Relaxed crystal structures

Al2UO6 (P-31m), relaxed in r2SCAN:
{"group": "P-31m", "cell": {"a": 4.859, "c": 4.584}, "sites": [["U", "1a", 0, 0, 0], ["Al", "2d", "1/3", "2/3", 0.5], ["O", "6k", 0.348, 0, 0.2727]]}

Co2UO6 (P-31m), relaxed in r2SCAN:
{"group": "P-31m", "cell": {"a": 4.844, "c": 4.572}, "sites": [["U", "1a", 0, 0, 0], ["Co", "2d", "1/3", "2/3", 0.5], ["O", "6k", 0.3501, 0, 0.2737]]}

Rh2UO6 (P-31m), relaxed in r2SCAN:
{"group": "P-31m", "cell": {"a": 5.163, "c": 4.541}, "sites": [["U", "1a", 0, 0, 0], ["Rh", "2d", "1/3", "2/3", 0.5], ["O", "6k", 0.3389, 0, 0.263]]}

Co2UO6 (P42/mnm), no spin, relaxed in r2SCAN:
{"group": "P4_2/mnm", "cell": {"a": 4.6, "c": 8.917}, "sites": [["Co", "4e", 0, 0, 0.3325], ["U", "2a", 0, 0, 0], ["O", "4f", 0.3221, 0.3221, 0], ["O", "8j", 0.2953, 0.2953, 0.325]]}
